Relaxed structures: AgNb on amorphous HfSiO4

The learned potential PET-MAD made the oxide and the electrode by melting and quenching. DFT then relaxed the atoms toward forces of 0.1 eV/Å.

A periodic stack of oxide and electrode (Ag35Hf19Nb34O76Si19), relaxed in r2SCAN:
183
Lattice="10.5 0 0 0 10.5 0 0 0 27.5587" pbc="T T T"
Si 9.904 2.258 0.136
O 1.82 9.769 0.164
O 6.914 8.042 0.266
Hf 8.891 9.131 0.319
O 4.803 9.71 0.859
O 9.441 7.437 1.039
O 5.445 5.517 1.203
O 3.432 7.236 1.215
Hf 5.435 1.408 1.333
Si 6.172 8.998 1.355
O 7.149 10.33 1.386
O 3.251 1.449 1.548
O 2.863 4.592 1.491
Hf 1.304 0.451 1.731
O 9.934 2.134 1.734
O 8.281 5.214 1.829
Si 3.883 5.811 1.769
O 9.845 10.125 1.761
O 7.18 2.25 2.333
Si 9.28 6.409 2.268
Hf 6.649 4.295 2.447
O 4.954 3.061 2.487
Hf 3.012 3.044 2.747
O 6.211 8.241 2.771
Hf 8.578 0.942 2.939
O 1.967 9.533 2.901
O 0.156 5.947 2.956
O 1.391 1.698 3.436
O 3.962 5.823 3.402
O 8.637 7.272 3.555
Si 7.403 8.31 3.921
O 7.913 9.814 3.977
O 6.556 5.135 4.165
Si 2.134 9.13 4.453
O 8.957 1.777 4.661
O 3.261 2.629 4.724
O 3.385 8.1 4.682
Si 3.501 6.481 4.822
Hf 0.239 6.44 4.891
Si 2.049 1.591 4.975
O 0.812 8.35 4.988
O 6.726 7.64 5.223
O 2.409 0.028 5.266
O 9.524 4.514 5.317
O 2.08 5.843 5.258
Si 6.29 6.087 5.455
O 4.714 6.094 5.844
O 1.014 2.115 6.106
Hf 9.643 2.563 6.278
O 7.217 5.481 6.634
O 9.643 6.637 6.636
Si 8.837 5.24 6.656
O 9.127 4.024 7.676
Ag 1.302 8.34 7.715
Ag 7.569 0.996 8.49
Ag 3.934 7.842 8.54
Ag 2.584 5.293 8.729
Ag 10.274 10.481 8.694
Ag 4.64 1.935 8.95
Ag 5.3 4.696 9.039
Ag 9.39 7.521 9.159
Ag 1.788 2.432 9.279
Ag 6.605 7.271 9.314
Ag 2.638 10.247 9.413
Ag 8.124 4.763 9.678
Ag 5.452 9.892 9.898
Ag 9.475 2.176 10.163
Ag 0.337 4.904 10.186
Nb 1.439 7.813 10.521
Ag 8.333 9.705 10.749
Nb 6.637 2.447 10.997
Nb 3.701 6.576 11.045
Nb 3.681 3.821 11.322
Nb 0.613 10.044 11.522
Nb 6.298 5.32 11.669
Nb 3.709 1.298 11.803
Nb 1.057 2.509 12.023
Nb 9.279 6.892 11.999
Nb 6.317 7.91 12.023
Nb 6.313 0.068 12.557
Nb 8.92 4.137 12.557
Nb 3.666 9.113 12.553
Nb 1.428 5.123 12.691
Nb 8.827 1.451 13.128
Nb 1.388 7.753 13.301
Nb 5.954 2.967 13.366
Nb 4.279 6.029 13.679
Nb 8.96 9.062 13.754
Nb 1.361 0.218 13.899
Nb 2.944 3.092 14.176
Nb 7.207 5.963 14.175
Nb 5.766 8.576 14.642
Nb 9.869 6.242 14.655
Nb 4.337 0.697 14.759
Nb 0.336 3.147 14.797
Nb 8.215 3.354 15.314
Nb 6.917 0.7 15.44
Nb 2.08 5.871 15.41
Nb 3.165 8.612 15.496
Nb 9.524 0.517 15.817
Nb 5.404 3.686 15.752
Nb 0.635 8.558 16.044
Nb 1.866 0.936 16.285
Ag 8.108 8.231 16.321
Ag 4.932 6.477 16.558
Ag 2.643 3.727 17.159
Ag 10.418 5.051 17.167
Ag 7.556 5.513 17.166
Ag 5.363 9.321 17.358
Ag 4.617 1.569 17.579
Ag 10.135 2.424 17.893
Ag 7.254 2.616 17.957
Ag 2.39 6.601 18.133
Ag 7.81 10.379 18.158
Ag 2.711 9.421 18.291
Ag 9.867 7.383 18.414
Ag 0.036 10.162 18.503
Ag 5.099 4.408 18.552
Ag 2.142 1.666 19.049
Ag 1.147 4.299 19.512
Ag 8.818 4.452 19.458
O 5.815 6.834 19.819
O 6.875 9.533 20.196
Ag 8.925 1.474 20.283
Si 6.575 7.989 20.616
O 4.336 0.38 20.66
O 5.134 4.546 21.247
O 2.518 6.909 21.171
Hf 4.444 6.474 21.435
O 7.914 7.41 21.353
O 1.779 0.249 21.614
O 7.814 3.964 21.635
O 9.783 9.356 21.648
Hf 6.012 0.005 21.756
Si 3.266 0.839 21.751
O 10.35 6.787 21.826
O 5.401 8.279 21.763
O 6.248 2 21.961
Si 6.218 3.651 22.004
O 1.417 4.698 21.97
O 3.169 2.415 22.108
Si 1.363 6.299 22.125
Si 9.247 7.925 22.072
Hf 0.175 0.231 22.75
O 0.046 2.339 22.792
O 4.056 0.146 23.102
Hf 8.54 2.788 23.071
Hf 1.793 3.239 23.265
O 4.284 6.275 23.367
O 6.913 9.67 23.392
O 6.351 3.878 23.623
O 1.569 6.666 23.712
O 8.987 8.07 23.753
O 0.911 9.371 24.152
O 2.049 1.33 24.398
O 9.349 4.009 24.432
Si 7.566 8.683 24.449
Si 3.602 0.741 24.564
O 9.872 0.769 24.786
O 7.535 1.884 24.809
O 2.412 4.297 24.776
O 4.571 1.915 24.975
Hf 3.323 6.027 25.004
O 6.976 7.375 25.129
Hf 0.344 7.568 25.09
Si 8.455 0.794 25.548
Hf 5.91 3.249 25.487
O 7.862 9.758 25.734
O 3.293 10.114 25.696
Hf 1.167 0.035 25.88
Si 9.085 4.667 25.876
O 4.894 4.932 25.928
O 9.722 6.14 25.895
O 2.036 7.378 26.133
O 7.466 4.714 26.237
O 4.577 7.407 26.205
O 10.246 9.055 26.436
Hf 6.214 6.373 26.653
O 9.71 3.7 27.043
O 8.754 1.178 27.111
O 0.804 1.542 27.259
O 5.871 2.322 27.339
Hf 3.338 8.53 27.317

A periodic stack of oxide and electrode (Ag35Hf19Nb34O76Si19), relaxed in r2SCAN:
183
Lattice="10.5 0 0 0 10.5 0 0 0 27.1413" pbc="T T T"
O 8.74 0.141 0.277
O 1.272 3.563 0.276
O 2.448 9.555 0.3
O 5.038 10.46 0.292
O 3.747 4.428 0.402
O 1.62 6.659 0.371
O 3.259 1.778 0.804
O 7.383 7.941 0.85
Hf 5.585 8.58 0.93
Si 2.692 3.341 0.955
Hf 1.072 8.494 1.135
Hf 8.468 6.431 1.444
O 9.728 2.237 1.517
Si 9.483 0.656 1.61
O 5.793 2.94 1.835
O 9.484 4.646 1.903
Hf 4.913 1.249 1.951
O 6.827 5.442 2.033
O 0.33 10.33 1.981
O 9.887 7.628 2.453
O 4.582 7.824 2.475
O 6.207 10.161 2.463
O 2.69 3.484 2.561
Si 6.347 4.13 2.833
O 8.602 0.537 2.983
O 2.274 8.964 3.069
Hf 9.521 3.29 3.414
O 7.588 3.415 3.569
Si 7.382 10.117 3.577
Si 3.582 8.122 3.658
O 4.234 1.174 3.806
O 7.855 8.58 3.829
O 0.967 1.968 3.926
Si 1.886 3.367 3.935
O 5.191 4.501 3.93
O 0.735 4.505 4.013
Si 9.39 8.014 3.983
Hf 1.169 10.401 4.029
O 2.962 6.849 4.448
O 10.236 9.238 4.589
O 9.401 6.654 4.825
O 4.302 9.036 4.821
O 6.918 0.34 4.935
O 2.971 3.468 5.112
Si 4.476 4.107 5.329
Hf 5.201 1.065 5.513
O 9.457 3.533 5.452
O 2.086 10.053 5.712
Hf 10.248 5.236 5.905
Si 2.966 6.452 6.045
O 5.31 2.932 6.059
O 4.227 5.434 6.24
Si 3.433 9.316 6.211
O 1.57 5.801 6.445
O 3.217 7.854 6.884
Ag 7.238 8.043 6.923
O 4.332 10.447 6.928
Ag 8.02 0.184 7.556
Ag 8.114 5.565 7.804
Ag 9.022 2.884 8.081
Ag 9.501 7.935 8.548
Ag 0.129 0.01 8.623
Ag 5.718 6.538 8.788
Ag 2.908 0.623 9.017
Ag 10.371 5.016 9.277
Ag 5.687 1.138 9.436
Ag 6.633 3.881 9.502
Ag 6.83 9.099 9.497
Ag 3.744 3.238 9.654
Ag 3.673 8.185 9.666
Ag 8.384 1.122 10.148
Ag 1.091 7.241 10.256
Nb 0.663 2.3 10.373
Ag 7.994 6.391 10.52
Nb 1.492 9.874 11.049
Nb 4.738 5.429 11.247
Nb 9.334 8.89 11.33
Nb 1.874 4.736 11.438
Nb 9.109 3.557 11.476
Nb 4.2 10.173 11.651
Nb 5.791 7.929 11.81
Nb 5.811 2.751 12.003
Nb 2.771 1.945 12.072
Ag 7.083 10.479 12.272
Nb 10.128 5.887 12.389
Nb 10.203 0.824 12.48
Nb 3.095 7.438 12.54
Nb 6.987 4.928 12.795
Nb 0.639 8.278 13.294
Nb 3.816 4.169 13.432
Nb 0.745 3.121 13.52
Nb 8.041 7.375 13.467
Ag 8.021 2.092 13.87
Nb 4.964 1.273 13.99
Nb 2.189 10.449 13.995
Nb 5.311 9.098 14.238
Nb 5.023 6.492 14.314
Nb 8.953 9.79 14.412
Nb 1.637 5.611 14.473
Nb 9.109 4.477 14.683
Nb 5.946 3.534 15.195
Nb 2.892 2.314 15.519
Nb 10.042 6.942 15.534
Nb 2.735 7.891 15.474
Nb 0.113 1.306 15.551
Nb 7.182 5.752 15.912
Ag 6.865 0.586 15.967
Nb 0.711 9.42 16.241
Nb 7.827 8.291 16.318
Nb 3.853 10.361 16.28
Ag 3.766 5.086 16.412
Ag 0.655 3.868 16.676
Ag 8.229 2.833 16.927
Ag 5.028 7.59 17.159
Ag 8.952 0.166 17.748
Ag 5.125 2.092 17.677
Ag 1.559 6.301 17.662
Ag 1.774 1.081 17.939
Ag 9.142 5.341 17.932
Ag 5.857 4.73 18.202
Ag 6.094 9.863 18.349
Ag 2.857 3.594 18.442
Ag 9.842 8.044 18.385
Ag 2.691 8.803 18.415
Ag 7.161 7.178 18.88
O 0.199 0.559 20.211
O 0.906 8.408 20.356
O 10.15 3.231 20.612
O 4.753 2.367 20.879
O 7.638 4.2 20.945
O 9.795 5.854 20.902
Si 0.317 9.718 21.112
Si 0.378 1.905 21.176
O 2.02 2.094 21.204
Si 9.198 4.387 21.3
O 9.425 8.949 21.641
Si 3.531 1.751 21.742
Hf 5.888 3.76 21.783
Hf 0.435 7.106 21.92
O 3.693 0.163 22.009
O 4.648 5.221 22.089
O 2.452 7.583 22.306
O 10.096 1.364 22.496
O 1.172 9.905 22.513
O 1.3 5.361 22.801
O 9.421 4.281 22.92
O 3.772 2.559 23.161
Hf 3.278 6.008 23.243
O 6.887 10.02 23.248
Hf 3.111 9.298 23.277
Hf 8.472 8.804 23.356
O 7.269 7.223 23.473
O 1.123 2.91 23.637
O 6.594 3.431 23.557
Si 0.356 4.292 23.671
O 10.099 7.455 23.785
O 4.573 7.61 23.81
Hf 0.624 1.019 24.194
Si 6.036 7.279 24.522
Si 3.463 2.935 24.71
O 9.352 10.118 24.711
Si 6.211 10.162 24.7
O 4.598 10.335 24.676
O 3.303 4.568 24.782
O 2.053 10.05 24.79
O 2.198 6.862 24.967
O 0.139 4.779 25.2
O 5.893 5.839 25.278
O 2.378 1.918 25.381
Hf 6.35 3.858 25.414
O 6.45 8.655 25.406
O 7.121 0.765 25.517
O 4.795 2.607 25.605
O 9.853 1.801 25.697
Hf 0.263 6.878 25.675
Si 8.717 0.62 25.867
Hf 3.344 0.344 26.325
O 7.911 3.497 26.47
Hf 3.258 6.066 26.547
O 10.382 8.47 26.749
O 9.304 5.921 26.867
O 4.483 7.486 26.874
Hf 9.804 3.838 27.104

A periodic stack of oxide and electrode (Ag35Hf19Nb34O76Si19), relaxed in r2SCAN:
183
Lattice="10.5 0 0 0 10.5 0 0 0 26.7344" pbc="T T T"
O 5.452 9.408 0.157
Hf 0.996 2.326 0.314
O 3.279 5.324 0.462
O 9.633 1.829 0.577
Hf 10.091 5.977 0.599
O 1.074 7.345 0.729
Si 1.968 8.687 0.851
O 7.953 9.505 1.011
O 5.496 6.927 1.265
Si 5.005 8.473 1.415
O 8.745 6.869 1.605
O 3.399 8.386 1.613
O 1.18 9.811 1.744
O 2.036 2.175 2
O 7.455 2.537 1.983
O 0.098 4.545 1.989
Hf 4.341 5.546 2.007
O 4.592 3.293 2.141
Si 6.152 3.169 2.702
Hf 8.053 8.377 2.706
O 5.83 8.957 2.722
Si 3.402 2.209 2.778
O 4.211 0.835 2.89
O 6.34 4.795 2.926
Si 0.476 9.934 3.221
O 10.238 0.863 3.4
O 9.844 8.805 3.395
O 3.201 6.079 3.493
Si 10.385 4.685 3.574
Hf 8.464 1.552 3.778
O 8.786 4.584 3.909
O 7.515 10.357 3.886
O 6.191 2.306 4.066
O 0.58 6.06 4.104
O 7.441 6.95 4.117
Hf 5.451 10.454 4.147
O 3.178 2.912 4.218
Si 7.369 5.369 4.179
O 0.565 3.465 4.432
O 1.649 9.831 4.353
Si 2.099 6.208 4.673
O 4.19 9.093 4.861
Si 1.99 3.372 5.226
Si 2.664 9.127 5.391
O 6.688 4.659 5.465
O 2.204 7.559 5.548
O 8.263 2.013 5.635
O 2.33 4.92 5.672
O 5.233 0.899 5.983
Hf 6.413 2.768 6.184
O 2.04 2.333 6.448
Ag 8.101 8.213 6.763
O 2.717 9.961 6.804
Ag 5.128 8.086 7.019
O 4.693 3.088 7.134
Hf 3.678 1.401 7.231
Ag 6.8 5.881 7.604
Ag 8.268 0.588 7.79
Ag 2.636 6.012 7.98
Ag 10.006 6.076 8.01
Ag 0.586 0.722 8.391
Ag 8.412 3.515 8.433
Ag 1.046 3.66 8.484
Ag 9.767 8.782 8.887
Nb 2.853 9.112 8.916
Ag 5.316 4.146 9.223
Nb 6.788 8.752 9.245
Ag 6.129 1.419 9.505
Nb 4.593 7.174 9.668
Ag 2.725 1.732 9.996
Nb 7.98 6.505 10.013
Nb 1.345 7.188 10.274
Ag 8.427 0.179 10.586
Nb 2.704 4.765 10.677
Nb 10.116 4.792 10.699
Nb 10.365 2.29 10.755
Nb 4.511 9.994 10.781
Nb 1.004 9.873 10.923
Nb 7.555 3.488 11.092
Ag 5.649 5.627 11.63
Nb 4.585 2.846 11.842
Nb 9.372 8.161 11.757
Nb 6.506 8.472 11.847
Nb 3.432 7.768 12.088
Nb 6.859 1.433 12.571
Nb 1.727 3.275 12.631
Ag 2.72 0.638 12.813
Nb 0.903 6.308 12.791
Nb 9.918 0.887 12.97
Nb 8.259 6.063 12.964
Nb 9.392 3.543 13.381
Nb 3.617 5.02 13.535
Nb 6.483 4.009 13.831
Ag 1.213 9.102 13.812
Ag 4.96 9.878 13.807
Nb 5.718 7.013 14.132
Ag 7.84 9.533 14.124
Nb 4.481 2.333 14.62
Nb 1.104 1.887 14.949
Ag 9.695 7.606 14.936
Nb 8.051 1.961 15.123
Nb 0.743 5.104 15.086
Nb 2.916 7.014 15.058
Nb 7.967 5.151 15.809
Ag 3.071 10.351 15.794
Nb 2.751 3.721 16.046
Ag 9.779 10.332 16.048
Nb 5.01 5.515 16.149
Ag 6.068 0.174 16.32
Nb 9.884 3.262 16.485
Ag 7.441 8.134 16.531
Nb 6.307 3.212 16.812
Ag 1.233 8.526 16.857
Ag 4.614 8.285 17.086
Ag 9.945 6.337 17.454
Ag 1.252 1.161 17.654
Ag 2.42 6.122 17.722
Ag 4.062 1.585 17.782
Ag 8.299 1.3 18
Ag 6.487 6.31 18.378
Ag 4.289 4.247 18.663
Ag 8.259 4.199 18.653
Ag 6.215 2.368 19.517
O 1.307 5.21 19.923
O 0.456 8.112 19.991
Si 0.594 6.561 20.477
O 5.963 9.756 20.493
O 3.247 0.121 20.579
O 8.646 9.41 20.553
O 9.596 6.096 20.812
O 0.584 0.007 20.959
O 1.849 2.398 21.004
Si 10.193 9.146 21.047
O 6.117 4.526 21.158
Si 7.225 8.963 21.188
Si 4.471 9.73 21.206
Si 1.953 0.814 21.297
O 7.023 7.352 21.313
O 4.05 8.183 21.31
Hf 7.827 5.446 21.377
Hf 1.482 4.223 21.788
O 1.509 6.659 21.87
O 3.319 4.9 21.971
O 8.624 3.786 22.352
O 10.078 8.473 22.523
O 8.066 1.049 22.608
Hf 5.012 4.128 22.707
O 4.668 10.383 22.688
Hf 3.476 7.002 22.785
O 7.051 9.275 22.813
O 10.476 2.117 22.937
O 2.15 0.715 22.983
Si 8.865 2.334 23.018
O 5.902 2.426 23.062
O 0.209 5.118 23.255
O 5.219 6.038 23.345
O 7.841 5.982 23.478
O 2.146 8.557 23.463
Hf 6.346 0.651 23.634
O 2.093 3.277 23.715
Hf 0.599 7.201 23.704
Si 1.309 1.866 23.835
Hf 6.54 7.566 23.786
O 4.633 8.295 24.193
O 2.374 6.234 24.398
Hf 9.128 4.828 24.461
Hf 3.319 9.8 24.481
O 8.598 2.752 24.603
O 4.482 3.849 24.767
O 4.542 1.004 24.962
O 1.102 1.284 25.294
O 9.958 6.541 25.281
O 7.272 8.27 25.434
O 7.243 0.427 25.548
Hf 2.644 4.597 25.485
Si 4.565 2.467 25.707
O 0.786 4.131 26.152
O 2.404 9.333 26.159
O 3.111 2.663 26.404
O 8.571 4.509 26.444
Si 7.049 9.543 26.432
O 5.931 2.646 26.529
Hf 7.976 2.562 26.595

A periodic stack of oxide and electrode (Ag35Hf19Nb34O76Si19), relaxed in r2SCAN:
183
Lattice="10.5 0 0 0 10.5 0 0 0 26.8148" pbc="T T T"
O 8.742 1.898 0.092
Hf 4.175 1.857 0.305
Si 10.34 1.863 0.294
O 9.106 6.513 0.274
O 0.3 0.308 0.47
O 3.273 10.301 0.528
O 6.069 2.075 0.737
O 1.315 5.074 0.841
Si 7.573 2.59 0.986
O 7.735 4.168 0.974
O 6.632 7.362 1.017
Hf 0.299 6.764 1.118
O 9.51 8.737 1.336
O 0.276 2.576 1.7
Si 0.138 9.807 1.716
O 1.475 8.803 1.753
O 3.545 5.567 1.866
Hf 7.884 5.882 1.941
O 3.212 2.079 1.981
Si 3.002 9.512 1.95
Hf 2.218 3.722 2.116
O 4.179 8.472 2.134
O 8.025 1.984 2.51
O 9.795 5.945 2.709
O 6.576 10.154 2.808
O 10.431 0.066 3.117
O 2.813 10.383 3.292
O 7.58 7.511 3.434
Si 7.067 1.006 3.49
O 7.122 4.89 3.51
Si 3.462 5.84 3.511
Hf 5.635 8.414 3.481
Hf 10 2.269 3.644
O 0.944 3.744 3.731
O 1.912 6.407 3.726
O 3.321 4.236 3.892
O 4.695 6.682 4.053
O 5.989 1.905 4.221
O 8.336 0.706 4.568
Hf 0.267 5.598 4.607
O 9.19 3.82 4.691
O 10.02 8.036 4.733
Si 8.434 7.654 4.81
Si 3.391 10.35 4.849
Si 7.771 4.621 4.94
O 4.733 9.472 4.862
O 0.688 1.557 5.077
Hf 0.33 10.019 5.158
O 3.6 1.358 5.41
O 8.545 6.098 5.41
O 7.543 8.823 5.546
Hf 2.335 3.171 5.581
O 2.156 9.633 5.655
O 6.869 3.906 6.036
Si 7.964 10.382 6.022
Hf 5.545 2.355 6.134
O 1.242 4.805 6.066
O 4.045 3.661 6.357
O 9.474 10.215 6.585
O 6.779 0.703 6.653
Ag 10.34 2.832 8.157
Ag 6.166 8.291 8.25
Ag 7.189 5.556 8.422
Ag 3.378 10.256 8.353
Ag 4.383 4.65 8.488
Ag 2.547 2.451 8.568
Ag 1.503 5.205 8.629
Ag 8.886 7.939 8.64
Ag 1.135 8.155 8.646
Ag 3.755 7.315 9.15
Ag 5.543 1.944 9.152
Ag 0.607 0.348 9.26
Ag 8.012 3.054 9.595
Ag 9.55 5.582 10.182
Nb 7.629 10.252 10.222
Nb 5.163 9.776 10.496
Ag 5.909 4.603 10.72
Nb 0.727 3.15 10.827
Nb 7.087 7.21 10.777
Ag 3.594 1.713 11.001
Nb 2.44 9.408 10.98
Nb 2.981 4.583 11.136
Nb 1.53 6.695 11.148
Nb 9.444 1.353 11.342
Nb 9.887 8.784 11.268
Nb 4.331 7.321 11.954
Nb 8.246 4.089 12.347
Nb 6.913 1.462 12.377
Nb 6.655 8.839 12.731
Ag 1.044 0.275 13.03
Nb 0.467 4.941 12.98
Nb 4.027 10.336 13.05
Nb 4.897 3.413 13.062
Nb 9.173 7.033 13.138
Nb 2.203 2.691 13.269
Nb 6.328 5.987 13.425
Nb 1.69 8.097 13.4
Nb 8.905 10.135 13.502
Nb 3.075 5.551 13.816
Nb 9.816 2.61 13.998
Nb 6.831 3.045 14.742
Nb 4.5 7.9 14.742
Nb 5.992 0.03 14.823
Nb 8.631 5.203 15.105
Nb 7.394 8.017 15.298
Nb 3.654 2.326 15.431
Nb 0.575 6.45 15.393
Nb 2.71 9.893 15.38
Ag 10.238 9.13 15.656
Nb 8.338 1.072 15.769
Nb 1.026 1.493 15.838
Ag 5.097 5.006 15.779
Nb 1.532 4.1 15.854
Ag 3.141 6.476 16.961
Ag 9.559 3.436 17.09
Ag 5.033 9.386 17.22
Ag 5.696 1.682 17.257
Ag 6.957 4.2 17.649
Ag 8.87 6.733 17.563
Ag 6.034 6.87 17.668
Ag 1.506 8.534 17.702
Ag 7.797 9.47 17.701
Ag 2.992 0.599 17.993
Ag 3.809 3.818 18.002
Ag 10.366 0.261 18.061
Ag 0.848 5.509 18.264
Ag 8.106 1.707 18.613
Ag 1.271 2.712 18.606
Ag 3.786 7.992 19.208
O 10.138 8.098 19.792
O 7.818 9.41 20.413
O 6.356 1.079 20.463
O 4.462 2.96 20.527
Si 9.333 9.133 20.791
O 0.163 5.688 21.018
O 1.372 3.047 21.102
Si 0.285 7.261 21.083
Si 5.787 2.398 21.244
Si 6.675 10.206 21.25
O 5.363 9.241 21.328
O 10.245 10.324 21.328
O 6.988 3.425 21.573
O 1.555 8.04 21.651
O 2.723 0.504 21.917
Hf 3.069 2.449 21.917
O 9.471 7.927 22.031
O 2.862 4.828 22.27
Hf 0.806 4.394 22.419
O 4.251 7.108 22.463
Hf 1.3 9.909 22.515
Si 5.372 8.257 22.627
O 7.218 0.017 22.738
O 5.164 1.952 22.728
O 6.831 7.625 22.759
Si 3.89 5.685 23.138
O 10.145 3.119 23.466
Hf 6.915 3.933 23.475
O 5.187 4.89 23.605
O 2.116 2.882 23.73
O 8.332 5.233 23.701
Hf 8.479 7.149 23.72
O 0.502 6.321 23.774
O 4.967 9.23 23.905
O 0.708 0.61 24.012
Si 0.719 2.199 24.261
O 2.087 8.657 24.262
Hf 6.274 0.68 24.365
O 3.012 6.107 24.528
Si 1.619 7.091 24.61
O 7.017 2.44 24.72
O 9.362 8.406 25.014
O 4.38 0.802 25.323
O 7.007 7.268 25.378
Hf 3.645 9.416 25.409
O 7.082 10.083 25.846
O 0.63 2.477 25.873
O 1.604 7.118 26.247
O 4.46 7.839 26.261
Si 5.83 6.943 26.448
O 5.243 5.466 26.469
Hf 8.185 8.601 26.508
O 3.289 3.579 26.686
Hf 3.237 5.544 26.666

A periodic stack of oxide and electrode (Ag35Hf19Nb34O76Si19), relaxed in r2SCAN:
183
Lattice="10.5 0 0 0 10.5 0 0 0 27.7525" pbc="T T T"
O 3.794 0.347 0.049
O 10.076 7.353 0.049
Hf 8.312 5.655 0.25
O 1.366 9.583 0.315
O 9.93 2.563 0.456
O 4.232 8.113 0.608
O 6.899 4.356 0.654
Si 5.575 3.498 0.95
O 4.169 4.416 1.145
O 9.223 10.238 1.376
Hf 0.805 6.394 1.606
O 7.415 6.955 1.686
Hf 7.653 8.934 1.823
O 2.908 6.357 1.888
Si 1.606 9.634 1.922
Hf 9.752 1.588 2.089
O 9.609 5.408 2.056
Si 4.486 8.701 2.149
O 5.857 9.594 2.051
O 5.648 2.721 2.347
O 1.585 4.299 2.367
Si 3.129 4.821 2.403
O 0.659 8.374 2.389
O 3.117 9.52 2.448
O 1.045 0.552 2.539
O 7.98 1.722 2.849
O 4.789 7.613 3.296
Si 6.832 2.683 3.469
O 8.598 8.281 3.541
O 7.41 4.196 3.648
Hf 7.721 6.152 3.689
O 1.067 6.395 3.722
O 10.489 2.514 3.814
O 3.802 4.586 3.828
Hf 0.204 4.576 4.029
Hf 10.39 7.883 4.396
Hf 1.394 1.179 4.553
O 1.235 9.564 4.684
O 3.201 1.676 4.78
O 6.24 2.046 4.812
O 9.381 5.969 4.787
O 6.614 6.694 5.148
O 1.617 4.251 5.341
Hf 4.864 7.526 5.317
O 4.355 9.476 5.327
Si 3.166 4.757 5.36
O 3.385 6.3 5.738
Hf 4.721 1.976 6.039
O 4.038 3.796 6.309
O 0.743 0.701 6.403
O 10.385 8.408 6.356
Si 0.998 9.581 6.366
Si 3.966 9.576 6.907
O 2.374 9.175 7.104
O 4.191 0.593 7.378
O 4.87 8.332 7.457
Ag 8.161 4.777 7.658
Ag 7.341 2.072 7.782
Ag 10.04 1.507 8.334
Ag 5.356 4.271 8.273
Ag 8.082 9.856 8.387
Ag 2.319 4.476 8.929
Ag 9.945 6.905 8.982
Ag 2.501 7.306 9.173
Ag 10.062 4.037 9.514
Nb 5.532 8.139 9.575
Ag 0.401 9.635 9.664
Ag 3.126 10.464 9.733
Ag 5.93 0.651 9.849
Nb 6.928 6.166 9.857
Nb 7.239 3.5 10.22
Ag 4.064 2.769 10.347
Ag 1.277 1.962 10.681
Nb 8.768 1.04 10.774
Nb 4.387 5.648 10.771
Nb 8.435 8.655 10.874
Nb 0.952 7.42 11.525
Ag 1.441 4.605 11.554
Nb 8.999 5.927 11.619
Nb 3.659 8.392 11.643
Nb 9.132 3.229 12.213
Nb 6.335 9.831 12.326
Nb 6.114 2.134 12.396
Nb 3.497 0.53 12.455
Nb 0.458 10.421 12.491
Nb 6.403 4.739 12.628
Nb 6.258 7.291 12.586
Nb 3.261 3.006 13.162
Nb 3.485 6.063 13.392
Nb 9.243 8.325 13.371
Nb 8.311 0.64 13.566
Nb 0.453 5.827 13.894
Nb 1.737 8.549 13.902
Ag 0.286 2.651 14.355
Nb 8.214 5.909 14.523
Nb 5.301 0.974 14.587
Nb 4.474 8.718 14.558
Ag 7.881 3.143 14.78
Nb 2.484 0.822 15.048
Nb 5.138 3.586 15.115
Nb 7.078 8.74 15.225
Nb 5.638 6.15 15.337
Nb 10.288 10.455 15.263
Nb 2.476 4.171 15.474
Nb 10.052 7.645 15.835
Nb 2.543 6.721 16.055
Ag 10.033 4.523 16.317
Ag 7.592 0.948 16.417
Nb 1.995 9.144 16.646
Ag 4.644 10.434 17.099
Ag 0.906 2.085 17.236
Ag 7.049 3.893 17.379
Ag 7.731 6.624 17.434
Ag 5.167 7.862 17.52
Ag 3.712 2.491 17.62
Ag 4.455 5.158 17.842
Ag 7.45 9.374 18.181
Ag 10.194 10.001 18.165
Ag 1.712 4.698 18.291
Ag 0.25 7.14 18.444
Ag 8.958 2.002 18.573
Ag 6.177 1.558 18.745
Ag 2.464 0.261 18.89
Ag 9.342 4.748 18.889
Ag 2.884 7.576 18.953
O 8.345 8.033 20.233
O 5.118 6.283 20.608
Hf 7.083 6.483 20.576
O 10.226 9.879 20.763
O 7.931 4.771 21.038
Si 9.3 8.686 21.349
O 1.776 1.775 21.403
O 3.602 3.728 21.692
Hf 0.03 1.02 21.793
O 4.382 1.159 21.778
O 9.279 2.517 21.812
Hf 3.843 5.644 21.908
Si 3.194 2.213 22.012
O 2.033 6.376 21.97
Si 8.915 4.064 22.112
O 10.191 7.544 22.071
O 10.306 4.896 22.161
O 7.09 7.19 22.447
O 8.383 9.445 22.479
Si 0.543 6.278 22.581
Si 7.209 8.586 23.23
O 5.818 9.424 23.211
O 0.343 0.196 23.541
Hf 5.192 0.709 23.536
O 8.135 4.104 23.544
O 6.818 1.74 23.551
O 4.795 5.962 23.607
O 3.121 2.046 23.702
O 0.637 6.246 24.199
Si 7.205 3.077 24.377
O 5.76 3.741 24.727
O 3.131 4.431 24.704
O 7.706 8.465 24.781
O 0.887 3.023 24.948
Si 2.486 2.967 24.916
Si 4.693 4.959 24.854
Si 0.739 10.168 24.994
O 2.326 10.084 25.215
O 4.806 0.663 25.549
O 0.141 8.683 25.542
O 8.075 2.671 25.685
O 10.377 0.567 26.129
Hf 0.667 6.661 26.067
O 5.446 8.519 26.094
Si 7.003 8.153 26.202
Hf 9.902 2.939 26.28
O 4.806 5.527 26.348
O 2.599 7.521 26.299
O 3.001 2.428 26.35
Hf 3.679 9.322 26.525
O 9.728 4.948 26.619
O 7.361 6.642 26.624
Si 4.261 1.53 26.828
O 7.824 9.032 27.389
Hf 9.939 9.457 27.36
O 5.366 2.496 27.47
O 1.643 5.623 27.577
Hf 3.568 6.322 27.618
